Relaxed structures from a DFT study of Si on Ga's site at the As core of the 90° Shockley partial in GaAs (F-43m)

They can include metastable forms and reference structures, such as a clean host or a free molecule. Learned potentials proposed many of the starting structures, and made any amorphous part.

The defect in the dipole's cell (As288Ga287Si, charge +1), relaxed in r2SCAN:
576
Lattice="19.6274 -19.6999 0.0151 21.968 19.6999 -0.0305 0 0 16.0337" pbc="T T T"
Ga 22.724 -15.999 0.009
As 15.684 -13.527 0.009
As 22.623 -13.54 0.006
Ga 18.007 -12.706 0.01
As 10.983 -10.249 0.02
As 17.974 -10.246 0.006
Ga 20.294 -9.432 0.005
As 20.33 -6.971 0.003
As 27.195 -7.004 0.007
Ga 22.647 -6.152 0.003
Ga 29.493 -6.233 -0.001
Ga 8.597 -6.114 0.016
As 8.504 -3.659 0.016
Ga 3.81 -2.866 0.013
Ga 18.194 -2.864 -0.001
Ga 25.102 -2.848 0.008
As 18.532 -0.42 0
Ga 1.105 0.416 0.02
As 35.45 2.831 0.002
As 21.138 2.875 -0.004
Ga 23.465 3.713 -0.005
Ga 37.764 3.716 -0.014
Ga 16.639 3.751 -0.001
As 30.603 6.105 0.03
As 16.71 6.185 0.005
As 23.581 6.165 -0.003
Ga 19.002 6.991 -0.002
Ga 25.911 6.976 0.001
Ga 32.942 6.963 -0.001
As 12.135 9.404 -0.011
As 19.023 9.438 0.002
As 25.948 9.436 -0.002
Ga 14.432 10.196 0.025
Ga 21.32 10.265 -0.007
Ga 28.274 10.262 0.01
As 21.281 12.72 -0.011
As 28.248 12.726 -0.007
Ga 16.692 13.462 -0.011
Ga 23.584 13.543 -0.013
As 23.472 15.998 -0.023
Ga 18.851 16.801 -0.022
As 3.445 -0.416 0.076
Ga 7.907 0.395 0.057
Ga 30.593 3.62 0.085
As 14.409 12.637 0.07
Ga 31.882 -2.991 0.185
Ga 13.887 0.618 0.268
As 32.428 -0.61 0.722
Ga 11.643 0.606 1.301
As 34.72 -0.612 1.739
Ga 12.181 -6.047 1.942
As 12.244 -3.566 1.851
Ga 24.311 0.437 1.947
As 10.969 2.929 1.894
Ga 8.703 7.002 1.944
As 16.984 -16.814 2.01
Ga 19.29 -15.984 2.014
As 19.172 -13.532 2.011
As 26.045 -13.509 1.987
Ga 14.478 -12.738 2.015
Ga 21.478 -12.716 2.009
As 14.47 -10.257 2.008
As 21.439 -10.26 2.006
As 28.305 -10.263 1.99
Ga 30.61 -9.508 1.995
Ga 9.819 -9.385 2.029
Ga 16.806 -9.429 2.013
Ga 23.74 -9.439 2.008
As 30.601 -7.071 2.001
As 16.846 -6.961 2.017
As 23.767 -6.984 2.006
As 9.831 -6.895 2.015
Ga 26.068 -6.184 2.008
Ga 19.182 -6.149 2.01
As 5.024 -3.67 2.026
As 19.319 -3.689 2.01
As 26.163 -3.724 2.005
Ga 35.092 -3.034 1.999
Ga 21.657 -2.855 1.996
Ga 28.448 -2.914 2.01
Ga 14.687 -2.806 1.978
As 28.794 -0.471 1.96
As 21.967 -0.406 1.984
Ga 17.498 0.414 2.031
Ga 39.271 0.434 1.969
As 4.237 2.87 1.998
As 17.715 2.87 2.004
As 24.634 2.878 1.987
Ga 34.165 3.583 2.007
Ga 6.492 3.749 1.959
Ga 20.015 3.702 2.004
Ga 27.008 3.667 1.998
Ga 13.211 3.817 1.968
As 27.091 6.135 1.997
As 34.105 6.08 1.994
As 13.27 6.236 2.002
As 20.127 6.156 2.003
Ga 29.438 6.947 2.04
Ga 15.574 6.981 2.01
Ga 22.433 6.99 2.002
As 15.581 9.417 2.026
As 22.472 9.446 2.001
As 29.465 9.432 2.013
Ga 17.871 10.239 2.007
Ga 24.787 10.271 2
As 17.831 12.687 2.006
As 24.762 12.732 1.995
Ga 20.117 13.524 1.995
Ga 27.08 13.57 2.001
As 20.003 15.977 1.982
Ga 22.284 16.816 1.98
As 21.955 19.273 1.983
Ga 32.89 -6.303 2.108
Ga 7.346 -2.792 2.063
As 15.21 -0.396 2.059
Ga 4.647 0.421 2.064
As 31.713 2.778 2.14
As 32.83 -3.869 2.221
As 7.03 -0.339 2.202
Ga 31.039 0.409 2.46
As 11.756 -0.361 3.632
Ga 11.195 -2.75 3.912
As 38.073 -0.429 3.911
Ga 27.641 0.41 3.915
Ga 35.696 0.421 3.88
Ga 9.857 3.797 3.923
As 9.845 6.23 3.941
As 20.44 -16.824 4.017
Ga 22.732 -15.997 4.02
As 15.679 -13.539 4.014
As 22.618 -13.546 4.013
Ga 18.003 -12.716 4.013
Ga 24.909 -12.728 4.007
As 10.985 -10.258 4.025
As 17.973 -10.257 4.012
As 24.864 -10.279 4.008
Ga 27.158 -9.487 3.998
Ga 13.309 -9.383 4.004
Ga 20.291 -9.441 4.011
As 27.157 -7.05 4.007
As 20.328 -6.983 4.009
As 13.328 -6.895 3.981
Ga 29.462 -6.335 4.01
Ga 22.639 -6.155 4.008
Ga 15.685 -6.106 4.019
Ga 8.676 -5.999 4.026
As 29.46 -3.918 3.985
As 36.223 -3.767 4.024
As 22.762 -3.698 4.002
As 15.786 -3.64 4.027
As 8.701 -3.492 4.03
Ga 3.783 -2.878 4.018
Ga 25.069 -2.871 4.005
Ga 18.168 -2.846 4.013
As 3.441 -0.423 4.016
As 25.345 -0.42 3.976
Ga 1.125 0.421 3.993
Ga 14.053 0.397 4.047
Ga 20.867 0.424 4.025
As 28.151 2.829 4.025
As 14.284 2.871 3.957
As 21.154 2.874 4.003
As 35.419 2.862 3.996
As 7.573 2.997 3.988
Ga 16.578 3.683 4.002
Ga 23.482 3.708 3.998
Ga 37.759 3.704 3.977
As 16.68 6.138 4.012
As 23.596 6.167 4
Ga 12.133 7.018 4
Ga 18.978 6.962 4.006
Ga 25.927 6.987 4
Ga 32.945 6.951 4.008
As 12.124 9.449 4.006
As 19.01 9.414 4.007
As 25.972 9.456 3.999
Ga 14.435 10.194 4.035
Ga 21.307 10.251 4.005
Ga 28.303 10.303 4.009
As 21.27 12.706 3.999
As 28.308 12.786 3.999
Ga 16.685 13.482 4.016
Ga 23.573 13.531 3.996
As 23.453 15.985 3.987
Ga 18.843 16.818 3.975
As 18.523 -0.403 4.074
Ga 30.572 3.619 4.134
As 30.599 6.102 4.073
As 14.417 12.626 4.075
Ga 31.667 -3.038 4.237
Ga 8.069 0.607 4.287
As 31.155 -0.636 4.772
Ga 10.308 0.597 5.326
As 28.854 -0.623 5.766
As 34.777 -0.478 5.926
Ga 39.25 0.421 5.927
As 10.94 2.922 5.904
As 16.961 -16.823 6.015
Ga 19.274 -15.996 6.019
As 19.161 -13.541 6.021
As 26.043 -13.507 6.024
Ga 14.513 -12.697 6.018
Ga 21.47 -12.725 6.019
As 21.431 -10.269 6.017
As 28.307 -10.264 6.001
As 14.488 -10.231 6.005
Ga 30.606 -9.485 6.029
Ga 9.821 -9.389 6.029
Ga 16.819 -9.421 6.014
Ga 23.731 -9.448 6.009
As 30.6 -7.052 6.037
As 16.857 -6.961 6.009
As 23.754 -6.997 6.012
As 9.831 -6.899 6.028
Ga 19.189 -6.15 6.012
Ga 26.055 -6.208 6.01
Ga 12.179 -6.049 6.006
As 26.128 -3.761 6.01
As 4.999 -3.7 6.014
As 19.32 -3.695 6.008
As 12.234 -3.563 6.004
Ga 28.422 -3.025 5.982
Ga 21.651 -2.86 6.008
Ga 35.076 -2.942 6.016
Ga 7.307 -2.811 6.013
As 21.987 -0.415 6.017
Ga 24.3 0.444 5.998
As 4.233 2.875 6.012
As 17.695 2.865 6.011
As 24.62 2.886 6.008
Ga 13.228 3.715 5.969
Ga 20.011 3.689 6.004
Ga 26.974 3.702 6.002
Ga 34.24 3.698 6.038
Ga 6.498 3.752 6.018
As 20.123 6.147 6.008
As 13.253 6.168 5.99
As 27.079 6.16 6.014
As 34.158 6.158 6.01
Ga 8.707 6.995 5.962
Ga 15.551 6.959 6.016
Ga 22.433 6.978 6.004
Ga 29.423 6.976 6.05
As 15.57 9.402 6.036
As 22.469 9.435 6.006
As 29.459 9.451 6.022
Ga 17.865 10.221 6.01
Ga 24.785 10.254 6.005
As 17.834 12.668 6.008
As 24.752 12.714 5.998
Ga 20.114 13.53 6
Ga 27.068 13.547 5.996
As 19.996 15.988 5.986
Ga 22.282 16.825 5.988
As 21.972 19.285 5.963
Ga 32.896 -6.292 6.09
Ga 14.647 -2.779 6.055
As 6.749 -0.402 6.093
Ga 4.468 0.412 6.054
Ga 17.323 0.42 6.071
As 32.862 -3.857 6.167
As 14.932 -0.33 6.196
As 31.911 2.83 6.152
Ga 32.556 0.452 6.456
As 10.198 -0.388 7.635
Ga 10.817 -2.774 7.911
As 25.504 -0.419 7.937
Ga 27.891 0.423 7.891
Ga 35.932 0.394 7.881
Ga 9.872 3.767 7.924
As 20.431 -16.826 8.025
Ga 22.723 -15.999 8.026
As 15.682 -13.528 8.026
As 22.623 -13.541 8.023
Ga 18.005 -12.708 8.027
Ga 24.905 -12.685 8.015
As 10.984 -10.248 8.038
As 17.971 -10.248 8.024
As 24.877 -10.239 8.015
Ga 13.318 -9.411 8.014
Ga 20.29 -9.434 8.021
Ga 27.179 -9.446 8.003
As 20.325 -6.974 8.022
As 27.2 -6.995 8.013
As 13.359 -6.94 7.99
Ga 22.64 -6.153 8.016
Ga 29.499 -6.204 8.034
Ga 8.598 -6.114 8.033
Ga 15.708 -6.136 8.017
As 36.217 -3.793 8.007
As 8.505 -3.659 8.033
As 15.839 -3.681 8.013
As 22.766 -3.692 8.016
As 29.562 -3.745 8.038
Ga 3.809 -2.866 8.029
Ga 18.198 -2.865 8.019
Ga 25.079 -2.858 8.001
As 18.534 -0.421 8.017
As 38.225 -0.436 7.964
Ga 1.104 0.415 8.037
Ga 20.851 0.425 7.999
As 35.448 2.829 8.019
As 7.629 2.877 7.998
As 21.141 2.872 8.013
As 28.187 2.857 7.983
As 14.358 3.001 8.005
Ga 23.469 3.712 8.009
Ga 37.762 3.715 8.003
Ga 16.639 3.751 8.014
As 30.604 6.107 8.048
As 9.84 6.202 7.96
As 16.709 6.187 8.02
As 23.582 6.164 8.014
Ga 12.135 6.982 7.993
Ga 19.002 6.992 8.013
Ga 25.913 6.972 8.022
Ga 32.942 6.964 8.016
As 12.128 9.417 8.007
As 19.022 9.438 8.017
As 25.95 9.433 8.016
Ga 14.426 10.203 8.042
Ga 21.319 10.265 8.009
Ga 28.274 10.262 8.027
As 21.279 12.72 8.005
As 28.248 12.726 8.01
Ga 16.686 13.465 8.007
Ga 23.583 13.543 8.003
As 23.47 15.998 7.992
Ga 18.843 16.8 7.996
As 3.445 -0.416 8.093
Ga 7.907 0.396 8.073
Ga 30.589 3.623 8.103
As 14.4 12.644 8.083
Ga 31.87 -3.01 8.225
Ga 13.887 0.618 8.284
As 32.431 -0.625 8.735
Ga 11.643 0.607 9.318
As 34.72 -0.611 9.758
As 12.244 -3.566 9.868
Ga 24.317 0.435 9.94
As 10.969 2.929 9.91
As 16.984 -16.814 10.027
Ga 19.29 -15.984 10.031
As 19.172 -13.531 10.028
As 26.045 -13.508 10.004
Ga 14.477 -12.739 10.032
Ga 21.478 -12.716 10.025
As 14.47 -10.258 10.025
As 21.44 -10.26 10.022
As 28.305 -10.262 10.003
Ga 30.609 -9.505 10.024
Ga 9.819 -9.386 10.046
Ga 16.806 -9.429 10.03
Ga 23.74 -9.439 10.021
As 30.6 -7.066 10.033
As 16.845 -6.961 10.035
As 23.767 -6.984 10.019
As 9.831 -6.895 10.032
Ga 26.068 -6.184 10.009
Ga 19.182 -6.149 10.028
Ga 12.181 -6.047 9.959
As 5.024 -3.67 10.042
As 19.319 -3.689 10.037
As 26.165 -3.724 10.006
Ga 35.099 -3.029 10.029
Ga 21.657 -2.854 10.022
Ga 28.45 -2.915 10.025
Ga 14.687 -2.806 9.994
As 28.79 -0.471 9.962
As 21.97 -0.406 10.001
Ga 17.498 0.414 10.046
Ga 39.273 0.434 9.986
As 4.237 2.871 10.015
As 17.715 2.87 10.019
As 24.636 2.876 10.004
Ga 34.164 3.58 10.024
Ga 6.492 3.75 9.976
Ga 20.015 3.702 10.018
Ga 27.011 3.66 10.02
Ga 13.211 3.817 9.983
As 27.092 6.13 10.022
As 34.104 6.078 10.011
As 13.27 6.237 10.015
As 20.127 6.156 10.018
Ga 8.703 7.003 9.96
Ga 15.573 6.981 10.025
Ga 22.433 6.99 10.018
As 15.581 9.418 10.039
As 22.471 9.446 10.016
As 29.465 9.432 10.031
Ga 17.87 10.239 10.023
Ga 24.787 10.271 10.017
As 17.831 12.687 10.02
As 24.761 12.732 10.011
Ga 20.117 13.524 10.011
Ga 27.08 13.57 10.017
As 20.003 15.977 9.997
Ga 22.284 16.816 9.995
As 21.956 19.273 10.001
Ga 32.892 -6.309 10.133
Ga 7.346 -2.792 10.079
As 15.21 -0.396 10.075
Ga 4.647 0.422 10.081
Ga 29.438 6.946 10.058
As 7.03 -0.339 10.218
As 31.711 2.77 10.157
As 32.841 -3.876 10.252
Ga 31.034 0.398 10.461
As 11.755 -0.361 11.648
Ga 11.193 -2.75 11.928
As 38.076 -0.428 11.929
Ga 27.631 0.391 11.908
Ga 35.698 0.422 11.894
Ga 9.857 3.795 11.939
As 20.44 -16.823 12.033
Ga 22.733 -15.997 12.037
As 15.68 -13.538 12.031
As 22.618 -13.545 12.03
Ga 18.005 -12.714 12.03
Ga 24.91 -12.729 12.024
As 10.984 -10.259 12.042
As 17.976 -10.255 12.029
As 24.863 -10.279 12.023
Ga 27.159 -9.498 12.014
Ga 13.308 -9.383 12.021
Ga 20.295 -9.439 12.027
As 27.153 -7.057 12.013
As 20.334 -6.98 12.027
As 13.327 -6.895 11.999
Ga 29.457 -6.362 12.049
Ga 22.645 -6.154 12.021
Ga 15.684 -6.105 12.036
Ga 8.675 -5.999 12.043
As 36.237 -3.769 12.045
As 22.782 -3.697 12.03
As 15.783 -3.639 12.046
As 8.701 -3.493 12.047
Ga 3.784 -2.878 12.034
Ga 25.09 -2.857 11.995
Ga 18.165 -2.845 12.033
As 3.442 -0.423 12.033
As 25.334 -0.412 11.989
Ga 1.126 0.421 12.01
Ga 20.866 0.427 12.037
As 14.284 2.87 11.972
As 21.151 2.876 12.019
As 35.421 2.862 12.012
As 7.573 2.996 12.005
Ga 16.578 3.683 12.017
Ga 23.48 3.708 12.01
Ga 37.762 3.705 11.994
As 16.68 6.138 12.027
As 9.846 6.228 11.957
As 23.595 6.167 12.016
Ga 32.944 6.949 12.024
Ga 12.136 7.009 12.017
Ga 18.978 6.961 12.021
Ga 25.926 6.987 12.018
As 12.13 9.439 12.023
As 19.011 9.413 12.022
As 25.971 9.456 12.017
Ga 21.308 10.251 12.02
Ga 28.302 10.303 12.026
As 21.271 12.706 12.015
As 28.308 12.786 12.015
Ga 16.693 13.48 12.033
Ga 23.574 13.532 12.012
As 23.454 15.986 12.002
Ga 18.853 16.82 11.994
As 29.451 -3.911 12.058
As 18.522 -0.402 12.091
Ga 14.053 0.396 12.062
As 28.155 2.809 12.055
As 30.598 6.098 12.09
Ga 14.44 10.186 12.053
As 14.427 12.618 12.093
Ga 30.576 3.614 12.15
Ga 31.692 -3.043 12.268
Ga 8.069 0.606 12.304
As 31.16 -0.652 12.788
Ga 10.308 0.596 13.343
As 28.846 -0.668 13.79
As 34.774 -0.479 13.938
Ga 39.252 0.423 13.944
As 10.94 2.92 13.921
As 16.964 -16.821 14.032
Ga 19.278 -15.993 14.036
As 19.165 -13.536 14.038
As 26.043 -13.508 14.041
Ga 14.514 -12.697 14.035
Ga 21.475 -12.72 14.036
As 21.439 -10.259 14.034
As 28.308 -10.269 14.018
As 14.488 -10.23 14.022
Ga 30.612 -9.508 14.047
Ga 9.82 -9.39 14.046
Ga 16.821 -9.419 14.031
Ga 23.742 -9.439 14.026
As 16.859 -6.96 14.025
As 23.769 -6.977 14.029
As 9.83 -6.9 14.044
Ga 26.086 -6.222 14.027
Ga 19.191 -6.149 14.029
Ga 12.178 -6.049 14.023
As 4.999 -3.7 14.03
As 19.323 -3.693 14.024
As 26.199 -3.733 14.024
As 12.231 -3.563 14.021
Si 28.454 -3.026 13.994
Ga 21.655 -2.857 14.025
Ga 35.093 -2.941 14.033
Ga 7.307 -2.812 14.03
As 21.981 -0.411 14.034
Ga 24.289 0.451 14.013
As 4.233 2.875 14.029
As 17.694 2.866 14.027
As 24.614 2.889 14.025
Ga 13.23 3.71 13.986
Ga 20.008 3.69 14.02
Ga 26.97 3.698 14.019
Ga 6.498 3.75 14.034
As 20.121 6.148 14.025
As 13.256 6.161 14.006
As 27.079 6.157 14.03
As 34.158 6.157 14.027
Ga 8.708 6.989 13.979
Ga 15.553 6.954 14.033
Ga 22.431 6.978 14.02
As 22.469 9.435 14.022
As 29.458 9.45 14.039
Ga 17.869 10.218 14.027
Ga 24.784 10.257 14.021
As 17.841 12.665 14.025
As 24.752 12.715 14.015
Ga 20.118 13.529 14.017
Ga 27.068 13.547 14.013
As 20.004 15.987 14.004
Ga 22.288 16.826 14.005
As 21.974 19.285 13.98
As 30.616 -7.073 14.056
Ga 32.911 -6.305 14.11
Ga 14.643 -2.778 14.072
As 6.749 -0.403 14.11
Ga 4.469 0.412 14.071
Ga 17.322 0.422 14.087
Ga 34.245 3.698 14.054
Ga 29.422 6.974 14.065
As 15.575 9.397 14.054
As 32.883 -3.869 14.186
As 14.931 -0.329 14.213
As 31.915 2.829 14.166
Ga 32.556 0.454 14.479
As 10.198 -0.388 15.653
Ga 10.816 -2.774 15.929
Ga 35.93 0.395 15.896
Ga 9.872 3.765 15.941
As 20.431 -16.825 16.043
Ga 24.905 -12.686 16.032
As 24.875 -10.24 16.033
Ga 27.18 -9.459 16.023
Ga 13.318 -9.412 16.03
As 13.358 -6.94 16.006
Ga 15.707 -6.136 16.033
As 36.229 -3.795 16.022
As 15.836 -3.68 16.027
As 22.787 -3.691 16.021
As 29.543 -3.739 15.998
As 25.485 -0.412 15.96
As 38.224 -0.435 15.979
Ga 20.847 0.429 16.018
Ga 27.859 0.413 15.953
As 28.188 2.845 15.992
As 7.628 2.876 16.015
As 14.358 3 16.023
As 9.84 6.2 15.978
Ga 12.138 6.971 16.01
